Relaxed structures from a DFT study of Sc in place of Zr at the 180° domain wall on (010) in polar orthorhombic (Pca21) ZrO2

They can include metastable forms and reference structures, such as a clean host or a free molecule. Learned potentials proposed many of the starting structures, and made any amorphous part.

The defect with the wall at one place (O176ScZr87, charge -1), relaxed in r2SCAN+rVV10:
264
Lattice="5.0826 5.2714 0 -5.0826 5.2714 0 0.0003 -0.0006 55.8337" pbc="T T T"
O -1.321 1.562 0.067
O -3.862 6.338 0.068
O 1.22 6.337 0.067
O -1.321 6.833 0.067
Zr -0.007 2.654 1.239
Zr -2.548 5.246 1.239
Zr 2.535 5.246 1.239
Zr -0.008 7.926 1.238
O 1.227 1.636 2.542
O -1.28 3.664 2.537
O -3.822 4.238 2.537
O 1.261 4.238 2.537
O -1.315 6.266 2.542
O 3.768 6.266 2.542
O 1.227 6.908 2.542
O -1.28 8.935 2.537
Zr 2.506 2.647 3.797
Zr -0.034 5.257 3.797
Zr 5.049 5.257 3.797
Zr 2.506 7.918 3.797
O -1.27 1.567 5.005
O -3.812 6.338 5.006
O 1.271 6.338 5.006
O -1.27 6.838 5.005
O 1.367 3.739 5.153
O -1.174 4.166 5.153
O 3.909 4.166 5.153
O 1.367 9.01 5.152
Zr 0.063 2.527 6.283
Zr -2.477 5.379 6.283
Zr 2.605 5.379 6.283
Zr 0.063 7.798 6.284
O 1.793 1.883 7.329
O -0.748 6.023 7.329
O 4.334 6.023 7.329
O 1.793 7.155 7.328
O -0.79 3.399 7.911
O -3.331 4.507 7.911
O 1.751 4.508 7.911
O -0.79 8.67 7.911
Zr -2.533 2.779 8.968
Zr 2.55 2.779 8.968
Zr 0.009 5.128 8.968
Zr 0.009 10.4 8.968
O -1.244 1.441 9.988
O -3.785 6.466 9.988
O 1.298 6.466 9.988
O -1.244 6.713 9.988
O 1.299 3.837 10.333
O -1.243 4.071 10.333
O 3.84 4.071 10.333
O 1.299 9.108 10.333
Zr 0.02 2.483 11.349
Zr -2.521 5.425 11.348
Zr 2.561 5.425 11.348
Zr 0.02 7.755 11.349
O 1.833 1.925 12.358
O -0.708 5.984 12.358
O 4.374 5.984 12.358
O 1.833 7.196 12.358
O -0.71 3.349 13.034
O -3.251 4.56 13.034
O 1.831 4.56 13.034
O -0.71 8.62 13.034
Zr -2.523 2.789 14.049
Zr 2.56 2.789 14.049
Zr 0.019 5.12 14.049
Zr 0.019 10.391 14.049
O -1.242 1.437 15.059
O -3.783 6.473 15.059
O 1.299 6.473 15.059
O -1.242 6.708 15.059
O 1.294 3.832 15.404
O -1.247 4.078 15.404
O 3.836 4.078 15.404
O 1.294 9.103 15.404
Zr 0.007 2.495 16.43
Zr -2.535 5.416 16.43
Zr 2.548 5.416 16.43
Zr 0.007 7.766 16.43
O 1.751 1.875 17.481
O -0.79 6.035 17.481
O 4.292 6.035 17.481
O 1.751 7.146 17.481
O -0.754 3.39 18.064
O -3.296 4.521 18.063
O 1.787 4.521 18.063
O -0.754 8.661 18.064
Zr -2.483 2.745 19.115
Zr 2.6 2.745 19.114
Zr 0.059 5.166 19.114
Zr 0.059 10.437 19.115
O -1.175 1.535 20.239
O -3.717 6.377 20.238
O 1.366 6.377 20.238
O -1.176 6.806 20.239
O 1.261 3.705 20.387
O -1.28 4.207 20.386
O 3.802 4.207 20.386
O 1.261 8.976 20.387
Zr -0.043 2.628 21.602
Zr -2.583 5.285 21.602
Zr 2.499 5.285 21.602
Zr -0.043 7.899 21.602
O -1.334 3.636 22.846
O -3.875 4.279 22.847
O 1.207 4.279 22.847
O -1.334 8.907 22.846
O 1.254 1.609 22.857
O -1.287 6.305 22.857
O 3.796 6.305 22.857
O 1.254 6.88 22.857
Zr -0.014 0.028 24.161
Zr -0.014 5.3 24.161
Zr -2.556 7.887 24.161
Zr 2.527 7.887 24.161
O 1.211 3.711 25.325
O -1.33 4.206 25.325
O 3.752 4.205 25.324
O 1.211 8.982 25.325
O -1.369 1.53 25.466
O -3.911 6.387 25.467
O 1.172 6.387 25.466
O -1.369 6.801 25.466
Zr -0.097 2.749 26.642
Zr -2.638 5.167 26.642
Zr 2.445 5.167 26.642
Zr -0.096 8.021 26.642
O -1.83 3.391 27.649
O 3.253 3.391 27.649
O 0.712 4.526 27.649
O 0.711 9.798 27.649
O 0.794 1.866 28.226
O -1.747 6.052 28.225
O 3.335 6.051 28.226
O 0.794 7.137 28.226
Zr -0.017 0.149 29.326
Zr -0.016 5.421 29.324
Zr -2.558 7.768 29.324
Zr 2.526 7.767 29.325
O 1.223 3.834 30.306
O -1.318 4.084 30.304
O 3.764 4.083 30.305
O 1.223 9.104 30.303
O -1.291 1.435 30.656
O -3.832 6.482 30.654
O 1.25 6.481 30.654
O -1.291 6.707 30.654
Zr -0.027 2.799 31.703
Zr -2.567 5.121 31.701
Zr 2.512 5.119 31.704
Zr -0.026 8.067 31.704
O -1.856 3.339 32.667
O -4.397 4.578 32.662
O 0.685 4.578 32.671
O -1.853 8.612 32.669
O 0.72 1.928 33.358
O -1.821 5.988 33.36
O 3.26 5.988 33.362
O 0.72 7.199 33.362
Zr 0.005 0.164 34.398
Zr -0.001 5.437 34.416
Zr -2.534 7.751 34.407
Zr 2.546 7.753 34.405
O 1.255 9.132 35.339
O 1.256 3.858 35.353
O -1.292 4.058 35.358
O 3.801 4.058 35.352
O -1.261 1.415 35.74
O -3.805 6.499 35.73
O 1.279 6.507 35.748
O -1.265 6.69 35.74
Zr 0.012 2.792 36.768
Zr -2.562 5.104 36.773
Zr 2.551 5.115 36.763
Zr 0.005 8.096 36.77
O -1.833 3.328 37.725
O -4.374 4.571 37.712
O 0.695 4.589 37.712
O -1.856 8.593 37.71
O 0.734 1.946 38.432
O -1.81 5.966 38.445
O 3.219 5.973 38.441
O 0.703 7.216 38.458
Sc -0.003 0.179 39.431
Zr 0.031 5.436 39.44
Zr -2.526 7.727 39.445
Zr 2.57 7.732 39.448
O 1.293 3.876 40.408
O -1.24 4.032 40.414
O 3.836 4.017 40.416
O 1.313 9.118 40.445
O -1.262 1.404 40.826
O -3.786 6.526 40.836
O 1.287 6.491 40.817
O -1.246 6.658 40.816
Zr 0.03 2.783 41.762
Zr -2.537 5.105 41.752
Zr 2.59 5.097 41.752
Zr 0.025 8.081 41.752
O -1.817 3.335 42.795
O -4.367 4.57 42.798
O 0.731 4.562 42.786
O -1.819 8.603 42.793
O 0.69 1.944 43.52
O -1.851 5.956 43.505
O 3.24 5.956 43.508
O 0.696 7.212 43.503
Zr -0.001 0.16 44.473
Zr -0.001 5.428 44.451
Zr -2.541 7.738 44.465
Zr 2.54 7.738 44.459
O 1.275 3.852 45.49
O -1.265 4.045 45.489
O 3.815 4.044 45.491
O 1.275 9.123 45.49
O -1.291 1.414 45.873
O -3.83 6.483 45.878
O 1.249 6.48 45.868
O -1.29 6.686 45.87
Zr 0 2.791 46.826
Zr -2.538 5.106 46.826
Zr 2.539 5.108 46.826
Zr 0.001 8.059 46.825
O -1.824 3.342 47.867
O -4.365 4.553 47.867
O 0.717 4.554 47.867
O -1.824 8.613 47.866
O 0.687 1.931 48.559
O -1.852 5.966 48.558
O 3.229 5.965 48.559
O 0.69 7.2 48.557
Zr -0.026 0.15 49.528
Zr -0.026 5.422 49.53
Zr -2.568 7.746 49.528
Zr 2.516 7.745 49.529
O 1.249 3.836 50.572
O -1.292 4.061 50.572
O 3.791 4.061 50.572
O 1.249 9.106 50.572
O -1.315 1.436 50.922
O -3.857 6.459 50.922
O 1.226 6.46 50.922
O -1.315 6.708 50.922
Zr -0.015 2.775 51.907
Zr -2.557 5.121 51.907
Zr 2.526 5.121 51.907
Zr -0.015 8.047 51.907
O -1.75 3.402 52.999
O -4.292 4.494 52.999
O 0.791 4.494 52.999
O -1.75 8.674 52.999
O 0.715 1.881 53.578
O -1.826 6.015 53.578
O 3.257 6.015 53.578
O 0.715 7.152 53.578
Zr -0.091 0.104 54.59
Zr -0.091 5.375 54.59
Zr -2.633 7.793 54.59
Zr 2.45 7.793 54.59
O 1.173 3.741 55.759
O -1.368 4.156 55.76
O 3.714 4.156 55.76
O 1.173 9.013 55.759

The defect with the wall at one place (O176ScZr87, charge -1), relaxed in r2SCAN+rVV10:
264
Lattice="5.0826 5.2714 0 -5.0826 5.2714 0 0.0003 -0.0006 55.8337" pbc="T T T"
O -1.302 1.567 0.068
O -3.843 6.336 0.067
O 1.239 6.336 0.067
O -1.302 6.839 0.068
Zr 0.002 2.644 1.283
Zr -2.54 5.258 1.283
Zr 2.543 5.258 1.283
Zr 0.002 7.916 1.283
O 1.292 1.636 2.528
O -1.296 3.663 2.538
O -3.837 4.238 2.538
O 1.245 4.238 2.538
O -1.249 6.265 2.529
O 3.833 6.265 2.528
O 1.292 6.908 2.528
O -1.297 8.935 2.537
Zr 2.515 2.656 3.842
Zr -0.027 5.244 3.842
Zr 5.056 5.244 3.842
Zr 2.515 7.927 3.842
O -1.252 1.561 5.006
O -3.793 6.338 5.006
O 1.29 6.338 5.006
O -1.252 6.833 5.006
O 1.329 3.742 5.147
O -1.213 4.157 5.147
O 3.87 4.157 5.147
O 1.329 9.014 5.147
Zr 0.056 2.522 6.323
Zr -2.486 5.376 6.323
Zr 2.597 5.376 6.324
Zr 0.056 7.794 6.324
O 1.79 1.881 7.33
O -0.752 6.017 7.33
O 4.331 6.016 7.33
O 1.79 7.152 7.33
O -0.835 3.406 7.907
O -3.375 4.492 7.907
O 1.707 4.491 7.906
O -0.834 8.677 7.907
Zr -2.566 2.776 9.006
Zr 2.517 2.775 9.006
Zr -0.024 5.121 9.005
Zr -0.024 10.394 9.007
O -1.264 1.438 9.984
O -3.804 6.46 9.986
O 1.278 6.459 9.985
O -1.263 6.708 9.987
O 1.25 3.836 10.335
O -1.291 4.061 10.336
O 3.791 4.06 10.335
O 1.251 9.108 10.337
Zr -0.014 2.476 11.385
Zr -2.552 5.424 11.386
Zr 2.527 5.422 11.383
Zr -0.013 7.743 11.384
O 1.813 1.931 12.349
O 4.357 5.964 12.343
O 1.816 7.203 12.348
O -0.725 5.964 12.353
O -0.759 3.344 13.044
O -3.3 4.554 13.043
O 1.782 4.554 13.041
O -0.76 8.614 13.039
Zr -2.586 2.79 14.086
Zr 2.495 2.791 14.088
Zr -0.039 5.106 14.097
Zr -0.044 10.378 14.079
O -1.294 1.41 15.02
O -3.84 6.484 15.033
O 1.253 6.485 15.04
O -1.295 6.684 15.035
O 1.226 3.853 15.421
O -1.318 4.035 15.429
O 3.765 4.043 15.411
O 1.221 9.128 15.421
Zr -2.59 5.427 16.445
Zr -0.051 7.75 16.449
Zr -0.043 2.445 16.451
Zr 2.523 5.439 16.454
O 1.817 1.948 17.391
O -0.734 5.953 17.393
O 4.335 5.972 17.392
O 1.793 7.215 17.406
O -0.74 3.325 18.14
O -3.257 4.569 18.123
O 1.772 4.577 18.127
O -0.773 8.598 18.114
Zr -2.608 2.81 19.129
Zr 2.488 2.815 19.127
Zr -0.068 5.105 19.12
Sc -0.036 10.363 19.113
O 1.208 1.254 20.097
O -1.352 1.424 20.126
O 1.201 6.51 20.095
O -1.331 6.665 20.09
O 1.208 3.884 20.497
O 3.747 4.016 20.518
O -1.326 4.05 20.498
O 1.223 9.139 20.507
Zr -0.064 2.461 21.433
Zr -2.628 5.445 21.433
Zr 2.499 5.437 21.433
Zr -0.067 7.758 21.443
O 1.781 1.938 22.474
O -0.768 5.979 22.467
O 4.33 5.971 22.479
O 1.779 7.207 22.475
O -0.734 3.329 23.184
O -3.279 4.585 23.189
O 1.813 4.585 23.187
O -0.729 8.597 23.201
Zr -2.579 2.803 24.14
Zr 2.503 2.804 24.146
Zr -0.037 5.113 24.132
Zr -0.037 10.381 24.154
O -1.313 1.418 25.171
O -3.854 6.497 25.172
O 1.227 6.497 25.17
O -1.313 6.689 25.171
O -1.288 4.061 25.549
O 1.251 3.855 25.552
O 3.792 4.058 25.559
O 1.253 9.127 25.555
Zr -0.039 2.482 26.507
Zr -2.578 5.433 26.507
Zr 2.5 5.435 26.507
Zr -0.039 7.75 26.507
O 1.786 1.928 27.548
O -0.755 5.987 27.549
O 4.326 5.988 27.548
O 1.785 7.199 27.548
O -0.728 3.34 28.238
O -3.268 4.576 28.24
O 1.814 4.575 28.239
O -0.726 8.61 28.241
Zr -2.554 2.796 29.21
Zr 2.529 2.795 29.21
Zr -0.013 5.119 29.211
Zr -0.013 10.391 29.209
O -1.288 1.434 30.253
O -3.829 6.48 30.253
O 1.253 6.48 30.253
O -1.288 6.705 30.253
O 1.276 3.833 30.603
O -1.265 4.081 30.603
O 3.818 4.081 30.603
O 1.276 9.104 30.603
Zr -0.024 2.494 31.588
Zr -2.566 5.419 31.589
Zr 2.517 5.419 31.589
Zr -0.024 7.766 31.588
O 1.71 1.866 32.681
O -0.832 6.048 32.681
O 4.251 6.048 32.681
O 1.709 7.138 32.681
O -0.756 3.389 33.258
O -3.297 4.525 33.259
O 1.785 4.524 33.259
O -0.756 8.661 33.258
Zr -2.489 2.748 34.271
Zr 2.593 2.747 34.272
Zr 0.052 5.166 34.271
Zr 0.052 10.437 34.272
O -1.212 1.528 35.441
O -3.753 6.384 35.441
O 1.329 6.384 35.441
O -1.212 6.8 35.441
O 1.281 3.708 35.582
O -1.26 4.204 35.582
O 3.822 4.204 35.582
O 1.281 8.98 35.582
Zr -0.033 2.616 36.754
Zr -2.574 5.295 36.754
Zr 2.508 5.295 36.753
Zr -0.032 7.888 36.753
O 1.24 1.607 38.052
O -1.267 3.635 38.057
O -3.808 4.276 38.057
O 1.274 4.276 38.057
O -1.301 6.304 38.052
O 3.782 6.304 38.051
O 1.24 6.878 38.052
O -1.267 8.906 38.057
Zr -0.006 0.014 39.312
Zr -0.006 5.286 39.312
Zr -2.547 7.896 39.312
Zr 2.536 7.896 39.312
O 1.229 3.704 40.52
O -1.312 4.205 40.52
O 3.771 4.205 40.521
O 1.229 8.976 40.52
O -1.408 1.532 40.667
O -3.949 6.377 40.668
O 1.133 6.377 40.669
O -1.408 6.803 40.667
Zr -0.104 2.744 41.798
Zr -2.646 5.164 41.798
Zr 2.437 5.164 41.798
Zr -0.104 8.015 41.798
O -1.835 3.387 42.843
O 3.248 3.387 42.843
O 0.707 4.52 42.844
O 0.707 9.791 42.843
O 0.749 1.872 43.426
O -1.792 6.035 43.425
O 3.29 6.035 43.426
O 0.749 7.144 43.426
Zr -0.049 0.143 44.483
Zr -0.049 5.414 44.483
Zr -2.591 7.764 44.483
Zr 2.492 7.764 44.483
O 1.202 3.83 45.503
O -1.339 4.077 45.503
O 3.743 4.076 45.503
O 1.202 9.101 45.503
O -1.34 1.435 45.848
O -3.881 6.472 45.848
O 1.202 6.472 45.848
O -1.34 6.706 45.848
Zr -0.061 2.788 46.864
Zr -2.602 5.118 46.863
Zr 2.48 5.118 46.863
Zr -0.061 8.059 46.864
O -1.874 3.347 47.873
O 3.209 3.347 47.873
O 0.667 4.559 47.873
O 0.667 9.831 47.873
O 0.669 1.922 48.549
O -1.872 5.983 48.548
O 3.211 5.983 48.548
O 0.669 7.194 48.548
Zr -0.06 0.151 49.564
Zr -0.059 5.423 49.564
Zr -2.601 7.754 49.563
Zr 2.482 7.754 49.564
O 1.201 3.835 50.574
O -1.34 4.07 50.574
O 3.742 4.07 50.574
O 1.201 9.106 50.574
O -1.335 1.44 50.919
O -3.876 6.465 50.919
O 1.206 6.465 50.919
O -1.335 6.711 50.919
Zr -0.047 2.777 51.945
Zr -2.589 5.127 51.945
Zr 2.494 5.127 51.944
Zr -0.048 8.048 51.945
O -1.792 3.396 52.995
O -4.333 4.508 52.995
O 0.749 4.508 52.996
O -1.792 8.668 52.995
O 0.713 1.882 53.578
O -1.828 6.022 53.578
O 3.255 6.022 53.578
O 0.713 7.153 53.578
Zr -0.099 0.106 54.629
Zr -0.099 5.377 54.629
Zr -2.64 7.797 54.629
Zr 2.443 7.797 54.629
O 1.135 3.736 55.753
O -1.407 4.166 55.753
O 3.676 4.166 55.753
O 1.135 9.008 55.753

The defect with the wall at one place (O176ScZr87, charge -1), relaxed in r2SCAN+rVV10:
264
Lattice="5.0826 5.2714 0 -5.0826 5.2714 0 0.0003 -0.0006 55.8337" pbc="T T T"
O -1.289 1.566 0.062
O -3.83 6.338 0.064
O 1.252 6.338 0.064
O -1.288 6.837 0.062
Zr 0.019 2.651 1.261
Zr -2.519 5.257 1.261
Zr 2.563 5.257 1.261
Zr 0.019 7.922 1.261
O 1.291 1.641 2.529
O -1.266 3.67 2.531
O -3.808 4.242 2.531
O 1.275 4.242 2.531
O -1.25 6.272 2.528
O 3.833 6.272 2.528
O 1.291 6.912 2.529
O -1.267 8.941 2.531
Zr -2.546 2.66 3.818
Zr 2.537 2.66 3.818
Zr -0.002 5.257 3.819
Zr -0.001 10.529 3.819
O -1.232 1.573 5
O -3.774 6.348 5.001
O 1.309 6.348 5.001
O -1.232 6.844 5
O 1.371 3.752 5.143
O -1.17 4.169 5.144
O 3.912 4.169 5.144
O 1.371 9.023 5.143
Zr 0.087 2.535 6.301
Zr -2.453 5.388 6.302
Zr 2.63 5.388 6.302
Zr 0.087 7.806 6.301
O -0.721 0.76 7.324
O 1.821 1.894 7.324
O -0.721 6.031 7.324
O 1.821 7.165 7.324
O -0.785 3.416 7.902
O -3.326 4.51 7.902
O 1.756 4.51 7.902
O -0.785 8.687 7.902
Zr -2.519 2.788 8.984
Zr 2.563 2.788 8.984
Zr 0.022 5.138 8.985
Zr 0.022 10.409 8.985
O -1.221 1.453 9.982
O -3.763 6.473 9.982
O 1.32 6.473 9.982
O -1.221 6.725 9.982
O 1.304 3.847 10.327
O -1.238 4.079 10.327
O 3.845 4.079 10.327
O 1.304 9.119 10.327
Zr 0.034 2.493 11.365
Zr -2.507 5.435 11.365
Zr 2.575 5.435 11.365
Zr 0.034 7.764 11.365
O -0.693 0.72 12.354
O 1.849 1.937 12.353
O -0.693 5.991 12.354
O 1.849 7.208 12.354
O -0.708 3.364 13.027
O -3.249 4.565 13.027
O 1.833 4.565 13.027
O -0.708 8.635 13.027
Zr -2.515 2.798 14.065
Zr 2.567 2.798 14.065
Zr 0.026 5.132 14.065
Zr 0.026 10.403 14.065
O -1.226 1.45 15.054
O -3.767 6.481 15.054
O 1.315 6.481 15.055
O -1.225 6.722 15.054
O 1.294 3.843 15.398
O -1.248 4.088 15.398
O 3.835 4.088 15.398
O 1.293 9.114 15.398
Zr 0.015 2.506 16.448
Zr -2.527 5.425 16.448
Zr 2.556 5.425 16.448
Zr 0.014 7.778 16.448
O 1.764 1.891 17.474
O -0.778 6.043 17.477
O 4.304 6.043 17.477
O 1.763 7.16 17.477
O -0.761 3.406 18.057
O -3.303 4.528 18.056
O 1.78 4.528 18.059
O -0.762 8.676 18.058
Zr -2.483 2.753 19.131
Zr 2.599 2.753 19.133
Zr 0.058 5.18 19.132
Zr 0.056 10.45 19.134
O -1.155 1.554 20.233
O -3.696 6.381 20.228
O 1.384 6.38 20.236
O -1.157 6.824 20.234
O 1.246 3.709 20.38
O -1.295 4.224 20.38
O 3.785 4.224 20.381
O 1.245 8.979 20.375
Zr -0.056 2.652 21.627
Zr -2.594 5.289 21.621
Zr 2.48 5.282 21.629
Zr -0.052 7.92 21.627
O -1.404 3.635 22.823
O -3.947 4.3 22.806
O 1.13 4.304 22.819
O -1.402 8.908 22.822
O 1.254 1.624 22.861
O -1.288 6.308 22.867
O 3.791 6.31 22.867
O 1.252 6.898 22.871
Zr -0.009 0.046 24.175
Zr -0.019 5.322 24.205
Zr -2.543 7.867 24.189
Zr 2.541 7.87 24.19
O 1.215 3.72 25.311
O -1.335 4.195 25.326
O 3.764 4.194 25.314
O 1.214 8.993 25.301
O -1.336 1.514 25.475
O -3.878 6.395 25.46
O 1.205 6.399 25.487
O -1.332 6.795 25.466
Zr -0.066 2.745 26.656
Zr -2.658 5.146 26.674
Zr 2.478 5.156 26.654
Zr -0.072 8.044 26.661
O -1.813 3.374 27.65
O 3.242 3.362 27.627
O 0.718 4.53 27.637
O 0.718 9.781 27.638
O 0.822 1.863 28.222
O -1.734 6.023 28.249
O 3.315 6.035 28.242
O 0.784 7.143 28.262
Sc -0.016 0.163 29.304
Zr 0.014 5.415 29.312
Zr -2.539 7.734 29.315
Zr 2.555 7.738 29.318
O 1.268 3.849 30.294
O -1.264 4.044 30.305
O 3.814 4.03 30.302
O 1.291 9.095 30.332
O -1.285 1.409 30.687
O -3.81 6.51 30.694
O 1.265 6.472 30.676
O -1.269 6.664 30.674
Zr 0.007 2.773 31.647
Zr -2.561 5.104 31.635
Zr 2.568 5.095 31.635
Zr 0.003 8.071 31.635
O -1.829 3.332 32.678
O -4.381 4.563 32.68
O 0.719 4.554 32.668
O -1.831 8.599 32.674
O 0.686 1.934 33.392
O -1.856 5.956 33.377
O 3.236 5.955 33.38
O 0.691 7.203 33.376
Zr -0.011 5.422 34.332
Zr -2.55 7.733 34.347
Zr 2.531 7.734 34.341
Zr -0.01 0.154 34.355
O 1.264 3.848 35.366
O -1.276 4.04 35.367
O 3.805 4.039 35.367
O 1.264 9.119 35.367
O 1.242 6.477 35.746
O -1.297 6.679 35.748
O -1.298 1.408 35.751
O -3.837 6.48 35.756
Zr -0.009 2.788 36.707
Zr -2.548 5.1 36.708
Zr 2.529 5.102 36.707
Zr -0.009 8.056 36.707
O -1.845 3.33 37.735
O -4.387 4.558 37.734
O 0.695 4.558 37.735
O -1.846 8.601 37.734
O 0.679 1.933 38.443
O -1.86 5.957 38.442
O 3.22 5.956 38.442
O 0.681 7.202 38.441
Zr -0.019 0.153 39.411
Zr -0.019 5.425 39.414
Zr -2.561 7.736 39.412
Zr 2.523 7.735 39.413
O 1.253 3.849 40.427
O -1.289 4.041 40.427
O 3.794 4.041 40.426
O 1.253 9.119 40.426
O -1.304 1.409 40.81
O -3.845 6.48 40.809
O 1.237 6.481 40.81
O -1.304 6.681 40.809
Zr -0.018 2.788 41.775
Zr -2.559 5.103 41.775
Zr 2.524 5.103 41.776
Zr -0.018 8.059 41.775
O -1.854 3.33 42.795
O -4.395 4.561 42.795
O 0.687 4.561 42.795
O -1.854 8.602 42.795
O 0.676 1.932 43.501
O -1.865 5.96 43.501
O 3.217 5.96 43.501
O 0.676 7.203 43.501
Zr -0.025 0.154 44.48
Zr -0.024 5.426 44.48
Zr -2.566 7.738 44.481
Zr 2.517 7.738 44.481
O 1.245 3.848 45.488
O -1.297 4.045 45.488
O 3.786 4.045 45.488
O 1.245 9.119 45.488
O -1.306 1.413 45.868
O -3.848 6.481 45.868
O 1.235 6.481 45.868
O -1.307 6.684 45.868
Zr -0.022 2.788 46.844
Zr -2.563 5.106 46.845
Zr 2.52 5.106 46.845
Zr -0.022 8.059 46.844
O -1.848 3.337 47.863
O -4.389 4.557 47.862
O 0.694 4.557 47.862
O -1.848 8.609 47.862
O 0.681 1.928 48.555
O -1.86 5.968 48.555
O 3.222 5.968 48.555
O 0.681 7.199 48.555
Zr -0.033 0.15 49.547
Zr -0.033 5.422 49.547
Zr -2.574 7.746 49.547
Zr 2.509 7.746 49.547
O 1.236 3.835 50.567
O -1.306 4.062 50.568
O 3.777 4.062 50.568
O 1.236 9.107 50.567
O -1.311 1.435 50.918
O -3.853 6.462 50.918
O 1.23 6.463 50.918
O -1.311 6.706 50.918
Zr -0.018 2.775 51.925
Zr -2.559 5.123 51.926
Zr 2.523 5.123 51.925
Zr -0.018 8.046 51.925
O -1.761 3.396 52.99
O -4.302 4.502 52.99
O 0.78 4.502 52.99
O -1.761 8.667 52.99
O 0.731 1.882 53.575
O -1.811 6.016 53.575
O 3.272 6.016 53.575
O 0.731 7.154 53.575
Zr -0.076 0.106 54.61
Zr -0.076 5.377 54.61
Zr -2.619 7.795 54.61
Zr 2.464 7.795 54.61
O 1.169 3.74 55.75
O 1.169 9.012 55.75
O -1.372 4.162 55.751
O 3.711 4.162 55.751
